Relaxed structures from a DFT study of the bcc W(110) / Si-terminated fluorite NiSi2(111) junction

They can include metastable forms and reference structures, such as a clean host or a free molecule. Learned potentials proposed many of the starting structures, and made any amorphous part.

The stack (32 Ni, 64 Si and 75 W atoms), relaxed in r2SCAN under constraints:
171
Lattice="10.2333 0 0 1.5655 10.1124 0 0 0 36" pbc="T T F"
W 3.804 0.337 6.5
W 1.18 1.011 6.5
W 8.789 1.685 6.5
W 6.164 2.36 6.5
W 3.54 3.034 6.5
W 0.915 3.708 6.5
W 8.524 4.382 6.5
W 5.899 5.056 6.5
W 3.275 5.73 6.5
W 10.884 6.404 6.5
W 8.259 7.079 6.5
W 5.635 7.753 6.5
W 3.01 8.427 6.5
W 10.619 9.101 6.5
W 7.994 9.775 6.5
W 0 0 8.766
W 7.609 0.674 8.766
W 4.984 1.348 8.766
W 2.36 2.022 8.766
W 9.969 2.697 8.766
W 7.344 3.371 8.766
W 4.72 4.045 8.766
W 2.095 4.719 8.766
W 9.704 5.393 8.766
W 7.079 6.067 8.766
W 4.455 6.742 8.766
W 1.83 7.416 8.766
W 9.439 8.09 8.766
W 6.815 8.764 8.766
W 4.19 9.438 8.766
W 3.801 0.33 11.02
W 1.178 1.006 11.04
W 8.8 1.675 11.029
W 6.166 2.358 11.01
W 3.531 3.04 11.021
W 0.914 3.713 11.035
W 8.532 4.384 11.019
W 5.894 5.067 11.02
W 10.886 6.412 11.049
W 8.265 7.08 11.038
W 5.631 7.755 11.036
W 8.004 9.762 11.029
W 3.269 5.738 11.05
W 3.004 8.426 11.051
W 10.625 9.095 11.057
W 4.986 1.353 13.216
W 7.338 3.37 13.215
W 7.615 0.667 13.292
W 2.335 2.015 13.26
W 9.964 2.69 13.297
W 4.71 4.06 13.254
W 2.087 4.726 13.324
W 9.713 5.387 13.295
W 7.093 6.09 13.259
W 4.45 6.751 13.326
W 6.821 8.769 13.296
W 4.194 9.429 13.298
W 1.839 7.406 13.354
W 9.454 8.082 13.351
W 1.571 10.1 13.353
W 3.843 0.394 15.441
W 6.162 2.362 15.441
W 3.504 2.997 15.418
W 8.463 4.352 15.436
W 5.941 5.085 15.421
W 8.746 1.67 15.519
W 8.02 9.815 15.519
W 1.161 0.999 15.585
W 0.874 3.666 15.626
W 10.871 6.372 15.594
W 8.275 7.096 15.577
W 5.684 7.786 15.628
W 3.046 8.435 15.597
W 3.286 5.717 15.703
W 10.609 9.113 15.66
Ni 4.877 3.852 17.326
Si 9.488 4.831 17.588
Si 2.03 7.177 17.589
Si 4.774 9.555 17.589
Si 9.818 0.921 17.693
Si 2.562 3.535 17.675
Si 5.54 6.091 17.677
Si 8.567 8.626 17.692
Si 6.477 1.976 17.816
Ni 4.047 1.669 18.336
Ni 7.163 4.338 18.33
Ni 10.017 6.912 18.352
Ni 2.635 9.354 18.352
Ni 0.486 3.044 18.501
Ni 6.338 8.064 18.513
Ni 3.41 5.56 18.582
Si 5.607 0.076 19.103
Si 1.92 1.322 19.137
Si 8.49 2.546 19.099
Si 7.828 6.386 19.136
Si 10.67 9.029 19.114
Si 1.213 5.168 19.208
Si 4.131 7.671 19.213
Si 4.88 3.845 19.424
Si 7.761 0.489 20.576
Si 4.103 1.712 20.683
Si 7.113 4.293 20.679
Si 10.017 6.825 20.696
Si 2.722 9.343 20.697
Si 0.493 3.013 20.764
Si 3.431 5.543 20.841
Si 6.379 8.058 20.771
Ni 5.603 0.063 21.47
Ni 1.939 1.309 21.512
Ni 8.513 2.558 21.467
Ni 1.214 5.127 21.53
Ni 7.842 6.368 21.512
Ni 4.178 7.667 21.533
Ni 10.766 8.922 21.488
Ni 4.901 3.827 21.597
Si 9.967 0.892 22.259
Si 6.351 2.135 22.278
Si 2.672 3.415 22.266
Si 9.272 4.672 22.26
Si 5.649 5.966 22.266
Si 1.977 7.236 22.264
Si 8.591 8.483 22.259
Si 4.961 9.747 22.261
Si 5.581 0.053 23.842
Si 1.939 1.317 23.842
Si 8.53 2.582 23.842
Si 4.889 3.846 23.842
Si 1.247 5.11 23.842
Si 7.838 6.374 23.842
Si 4.196 7.638 23.842
Si 10.788 8.902 23.842
Ni 9.98 0.891 24.594
Ni 6.338 2.155 24.594
Ni 2.696 3.419 24.594
Ni 9.288 4.683 24.594
Ni 5.646 5.947 24.594
Ni 2.004 7.211 24.594
Ni 8.596 8.475 24.594
Ni 4.954 9.739 24.594
Si 7.787 0.464 25.346
Si 4.145 1.728 25.346
Si 0.504 2.992 25.346
Si 7.095 4.256 25.346
Si 3.453 5.52 25.346
Si 10.045 6.784 25.346
Si 6.403 8.048 25.346
Si 2.761 9.312 25.346
Si 9.986 0.883 26.921
Si 6.344 2.147 26.921
Si 2.702 3.412 26.921
Si 9.294 4.676 26.921
Si 5.652 5.94 26.921
Si 2.01 7.204 26.921
Si 8.602 8.468 26.921
Si 4.96 9.732 26.921
Ni 7.793 0.457 27.674
Ni 4.152 1.721 27.674
Ni 0.51 2.985 27.674
Ni 7.101 4.249 27.674
Ni 3.46 5.513 27.674
Ni 10.051 6.777 27.674
Ni 6.409 8.041 27.674
Ni 2.767 9.305 27.674
Si 5.601 0.03 28.426
Si 1.959 1.294 28.426
Si 8.551 2.558 28.426
Si 4.909 3.822 28.426
Si 1.267 5.086 28.426
Si 7.859 6.35 28.426
Si 4.217 7.614 28.426
Si 10.808 8.878 28.426

The stack (32 Ni, 64 Si and 74 W atoms), relaxed in r2SCAN under constraints:
170
Lattice="10.2333 0 0 1.5655 10.1124 0 0 0 36" pbc="T T F"
W 3.804 0.337 6.5
W 1.18 1.011 6.5
W 8.789 1.685 6.5
W 6.164 2.36 6.5
W 3.54 3.034 6.5
W 0.915 3.708 6.5
W 8.524 4.382 6.5
W 5.899 5.056 6.5
W 3.275 5.73 6.5
W 10.884 6.404 6.5
W 8.259 7.079 6.5
W 5.635 7.753 6.5
W 3.01 8.427 6.5
W 10.619 9.101 6.5
W 7.994 9.775 6.5
W 0 0 8.766
W 7.609 0.674 8.766
W 4.984 1.348 8.766
W 2.36 2.022 8.766
W 9.969 2.697 8.766
W 7.344 3.371 8.766
W 4.72 4.045 8.766
W 2.095 4.719 8.766
W 9.704 5.393 8.766
W 7.079 6.067 8.766
W 4.455 6.742 8.766
W 1.83 7.416 8.766
W 9.439 8.09 8.766
W 6.815 8.764 8.766
W 4.19 9.438 8.766
W 3.797 0.349 11.024
W 6.165 2.36 11.043
W 3.528 3.027 11.046
W 8.532 4.373 11.046
W 5.9 5.045 11.019
W 3.263 5.726 11.02
W 10.885 6.405 11.042
W 8.27 7.077 11.02
W 5.63 7.758 11.004
W 3 8.436 11.023
W 10.626 9.112 11.047
W 8.001 9.786 11.022
W 1.175 1.017 11.052
W 8.792 1.689 11.051
W 0.91 3.705 11.05
W 7.096 6.047 13.231
W 4.455 6.748 13.2
W 6.809 8.765 13.203
W 7.604 0.68 13.299
W 4.975 1.349 13.302
W 7.352 3.363 13.318
W 4.718 4.037 13.273
W 2.09 4.726 13.294
W 9.711 5.387 13.318
W 1.83 7.426 13.301
W 9.445 8.09 13.276
W 4.173 9.46 13.291
W 10.227 0.008 13.358
W 2.349 2.03 13.358
W 9.971 2.694 13.358
W 5.894 5.05 15.442
W 3.36 5.804 15.429
W 8.265 7.086 15.447
W 5.666 7.708 15.373
W 7.909 9.707 15.436
W 3.685 0.265 15.544
W 3.093 8.542 15.541
W 8.757 1.666 15.598
W 6.136 2.291 15.592
W 3.527 3.017 15.56
W 0.947 3.74 15.593
W 10.96 6.425 15.588
W 10.638 9.112 15.57
W 8.513 4.4 15.688
Si 6.958 0.601 17.559
Si 9.758 2.96 17.577
Si 2.286 5.369 17.558
Si 3.166 1.658 17.665
Si 6.277 4.123 17.665
Si 9.147 6.585 17.666
Si 5.417 8.051 17.741
Si 1.827 9.293 17.661
Ni 4.68 5.859 18.219
Ni 7.685 8.429 18.234
Ni 3.985 9.704 18.31
Ni 9.054 0.838 18.368
Ni 5.393 2.132 18.418
Ni 1.736 3.334 18.365
Ni 11.252 7.157 18.408
Ni 8.378 4.576 18.536
Si 4.66 -0.001 19.042
Si 3.24 7.554 19.037
Si 0.988 1.26 19.092
Si 3.944 3.813 19.085
Si 6.89 6.312 19.063
Si 9.816 8.842 19.09
Si 7.6 2.507 19.17
Si 10.542 5.03 19.166
Si 4.677 5.887 20.58
Si 7.646 8.43 20.588
Si 3.993 9.686 20.632
Si 9.027 0.827 20.675
Si 5.38 2.117 20.691
Si 1.745 3.357 20.673
Si 11.262 7.159 20.686
Si 8.329 4.626 20.772
Ni 0.991 1.251 21.434
Ni 3.928 3.804 21.438
Ni 6.854 6.348 21.414
Ni 3.245 7.585 21.396
Ni 9.82 8.851 21.441
Ni 6.185 10.105 21.398
Ni 7.572 2.502 21.474
Ni 10.546 5.053 21.471
Si 6.8 0.413 22.195
Si 3.18 1.685 22.182
Si 9.775 2.943 22.196
Si 6.119 4.226 22.183
Si 2.496 5.495 22.194
Si 9.065 6.751 22.183
Si 5.421 8.021 22.184
Si 1.794 9.266 22.182
Si 4.609 0.008 23.763
Si 0.967 1.272 23.763
Si 7.559 2.536 23.763
Si 3.917 3.8 23.763
Si 10.508 5.065 23.763
Si 6.867 6.329 23.763
Si 3.225 7.593 23.763
Si 9.816 8.857 23.763
Ni 6.801 0.435 24.516
Ni 3.16 1.699 24.516
Ni 9.751 2.963 24.516
Ni 6.109 4.227 24.516
Ni 2.467 5.491 24.516
Ni 9.059 6.755 24.516
Ni 5.417 8.019 24.516
Ni 1.775 9.284 24.516
Si 8.994 0.862 25.268
Si 5.352 2.126 25.268
Si 1.71 3.39 25.268
Si 8.302 4.654 25.268
Si 4.66 5.918 25.268
Si 11.251 7.182 25.268
Si 7.61 8.446 25.268
Si 3.968 9.71 25.268
Si 6.795 0.442 26.843
Si 3.153 1.706 26.843
Si 9.745 2.97 26.843
Si 6.103 4.235 26.843
Si 2.461 5.499 26.843
Si 9.053 6.763 26.843
Si 5.411 8.027 26.843
Si 1.769 9.291 26.843
Ni 8.988 0.869 27.595
Ni 5.346 2.133 27.595
Ni 1.704 3.397 27.595
Ni 8.296 4.661 27.595
Ni 4.654 5.925 27.595
Ni 11.245 7.189 27.595
Ni 7.603 8.454 27.595
Ni 3.962 9.718 27.595
Si 4.589 0.032 28.348
Si 0.947 1.296 28.348
Si 7.538 2.56 28.348
Si 3.896 3.824 28.348
Si 10.488 5.088 28.348
Si 6.846 6.352 28.348
Si 3.204 7.616 28.348
Si 9.796 8.88 28.348

One of the parted halves (75 W atoms), relaxed in r2SCAN with the first 30 atoms held:
75
Lattice="10.2333 0 0 1.5655 10.1124 0 0 0 36" pbc="T T F"
W 3.804 0.337 6.5
W 1.18 1.011 6.5
W 8.789 1.685 6.5
W 6.164 2.36 6.5
W 3.54 3.034 6.5
W 0.915 3.708 6.5
W 8.524 4.382 6.5
W 5.899 5.056 6.5
W 3.275 5.73 6.5
W 10.884 6.404 6.5
W 8.259 7.079 6.5
W 5.635 7.753 6.5
W 3.01 8.427 6.5
W 10.619 9.101 6.5
W 7.994 9.775 6.5
W 0 0 8.766
W 7.609 0.674 8.766
W 4.984 1.348 8.766
W 2.36 2.022 8.766
W 9.969 2.697 8.766
W 7.344 3.371 8.766
W 4.72 4.045 8.766
W 2.095 4.719 8.766
W 9.704 5.393 8.766
W 7.079 6.067 8.766
W 4.455 6.742 8.766
W 1.83 7.416 8.766
W 9.439 8.09 8.766
W 6.815 8.764 8.766
W 4.19 9.438 8.766
W 3.804 0.337 11.033
W 1.18 1.011 11.033
W 8.789 1.685 11.033
W 6.164 2.359 11.033
W 3.54 3.033 11.033
W 0.915 3.707 11.033
W 8.524 4.382 11.033
W 5.899 5.056 11.033
W 3.275 5.73 11.033
W 10.884 6.404 11.033
W 8.259 7.078 11.033
W 5.635 7.752 11.033
W 3.01 8.426 11.033
W 10.619 9.1 11.033
W 7.994 9.775 11.033
W 0 -0.001 13.3
W 7.609 0.673 13.3
W 4.984 1.347 13.3
W 2.36 2.021 13.3
W 9.969 2.695 13.3
W 7.344 3.37 13.3
W 4.72 4.044 13.3
W 2.095 4.718 13.3
W 9.704 5.392 13.3
W 7.08 6.066 13.3
W 4.455 6.74 13.3
W 1.83 7.415 13.3
W 9.439 8.089 13.3
W 6.815 8.763 13.3
W 4.19 9.437 13.3
W 3.805 0.335 15.5
W 1.179 1.01 15.5
W 8.788 1.683 15.5
W 6.164 2.358 15.5
W 3.539 3.032 15.5
W 0.915 3.706 15.5
W 8.524 4.38 15.5
W 5.9 5.055 15.5
W 3.276 5.729 15.5
W 10.885 6.403 15.499
W 8.26 7.077 15.5
W 5.635 7.751 15.5
W 3.01 8.426 15.5
W 10.619 9.099 15.5
W 7.995 9.774 15.5

One of the parted halves (32 Ni and 64 Si atoms), relaxed in r2SCAN with the first 48 atoms held:
96
Lattice="10.2333 0 0 1.5655 10.1124 0 0 0 36" pbc="T T F"
Si 0.223 0.198 24.089
Si 6.815 1.462 24.089
Si 3.173 2.726 24.089
Si 9.765 3.99 24.089
Si 6.123 5.254 24.089
Si 2.481 6.518 24.089
Si 9.072 7.782 24.089
Si 5.431 9.046 24.089
Ni 4.622 1.035 24.842
Ni 0.981 2.299 24.842
Ni 7.572 3.563 24.842
Ni 3.93 4.827 24.842
Ni 10.522 6.091 24.842
Ni 6.88 7.355 24.842
Ni 3.238 8.619 24.842
Ni 9.83 9.883 24.842
Si 2.43 0.608 25.594
Si 9.022 1.872 25.594
Si 5.38 3.136 25.594
Si 1.738 4.4 25.594
Si 8.329 5.664 25.594
Si 4.688 6.928 25.594
Si 11.279 8.193 25.594
Si 7.637 9.457 25.594
Si 4.629 1.028 27.169
Si 0.987 2.292 27.169
Si 7.578 3.556 27.169
Si 3.937 4.82 27.169
Si 10.528 6.084 27.169
Si 6.886 7.348 27.169
Si 3.244 8.612 27.169
Si 9.836 9.876 27.169
Ni 2.436 0.601 27.921
Ni 9.028 1.865 27.921
Ni 5.386 3.129 27.921
Ni 1.744 4.393 27.921
Ni 8.336 5.657 27.921
Ni 4.694 6.921 27.921
Ni 11.285 8.185 27.921
Ni 7.643 9.449 27.921
Si 0.244 0.174 28.674
Si 6.835 1.438 28.674
Si 3.193 2.702 28.674
Si 9.785 3.966 28.674
Si 6.143 5.23 28.674
Si 2.501 6.494 28.674
Si 9.093 7.758 28.674
Si 5.451 9.022 28.674
Si 4.596 1.056 18.028
Si 0.955 2.32 18.027
Si 7.546 3.585 18.027
Si 3.904 4.848 18.028
Si 10.496 6.113 18.027
Si 6.854 7.377 18.027
Si 3.212 8.641 18.027
Si 9.804 9.905 18.026
Ni 2.402 0.632 18.718
Ni 8.994 1.896 18.718
Ni 5.352 3.16 18.718
Ni 1.71 4.424 18.718
Ni 8.302 5.689 18.718
Ni 4.66 6.952 18.718
Ni 11.251 8.217 18.718
Ni 7.609 9.48 18.718
Si 0.209 0.206 19.394
Si 6.801 1.47 19.393
Si 3.159 2.734 19.394
Si 9.75 3.999 19.394
Si 6.108 5.262 19.394
Si 2.467 6.527 19.393
Si 9.058 7.791 19.394
Si 5.416 9.054 19.394
Si 2.407 0.628 20.999
Si 8.998 1.892 20.999
Si 5.356 3.157 20.999
Si 1.715 4.42 20.999
Si 8.306 5.684 20.999
Si 4.665 6.948 20.998
Si 11.256 8.212 20.998
Si 7.614 9.477 20.998
Ni 0.211 0.202 21.757
Ni 6.803 1.467 21.757
Ni 3.161 2.73 21.758
Ni 9.753 3.995 21.758
Ni 6.111 5.259 21.758
Ni 2.47 6.523 21.757
Ni 9.061 7.786 21.757
Ni 5.419 9.051 21.757
Si 4.609 1.04 22.518
Si 0.967 2.303 22.518
Si 7.559 3.568 22.518
Si 3.916 4.831 22.518
Si 10.509 6.096 22.518
Si 6.867 7.359 22.518
Si 3.225 8.624 22.518
Si 9.816 9.888 22.518
